Relaxed crystal structures

ThPd2Be2 (I4/mmm), relaxed in PBEsol:
{"group": "I4/mmm", "cell": {"a": 4.013, "c": 9.621}, "sites": [["Th", "2a", 0, 0, 0], ["Pd", "4d", 0, 0.5, 0.25], ["Be", "4e", 0, 0, 0.3759]]}

ThCo2B2 (I4/mmm), relaxed in PBEsol:
{"group": "I4/mmm", "cell": {"a": 3.546, "c": 9.762}, "sites": [["Th", "2a", 0, 0, 0], ["Co", "4d", 0, 0.5, 0.25], ["B", "4e", 0, 0, 0.345]]}

ThRh2B2 (I4/mmm), relaxed in r2SCAN:
{"group": "I4/mmm", "cell": {"a": 3.823, "c": 10.006}, "sites": [["Th", "2a", 0, 0, 0], ["Rh", "4d", 0, 0.5, 0.25], ["B", "4e", 0, 0, 0.3508]]}

ThIr2Be2 (I4/mmm), relaxed in PBEsol:
{"group": "I4/mmm", "cell": {"a": 4.106, "c": 8.991}, "sites": [["Th", "2a", 0, 0, 0], ["Ir", "4d", 0, 0.5, 0.25], ["Be", "4e", 0, 0, 0.3649]]}

ThCo2Be2 (I4/mmm), relaxed in PBEsol:
{"group": "I4/mmm", "cell": {"a": 3.915, "c": 8.613}, "sites": [["Th", "2a", 0, 0, 0], ["Co", "4d", 0, 0.5, 0.25], ["Be", "4e", 0, 0, 0.3609]]}

ThRh2Si2 (I4/mmm), relaxed in PBEsol:
{"group": "I4/mmm", "cell": {"a": 4.074, "c": 10.071}, "sites": [["Th", "2a", 0, 0, 0], ["Rh", "4d", 0, 0.5, 0.25], ["Si", "4e", 0, 0, 0.3785]]}
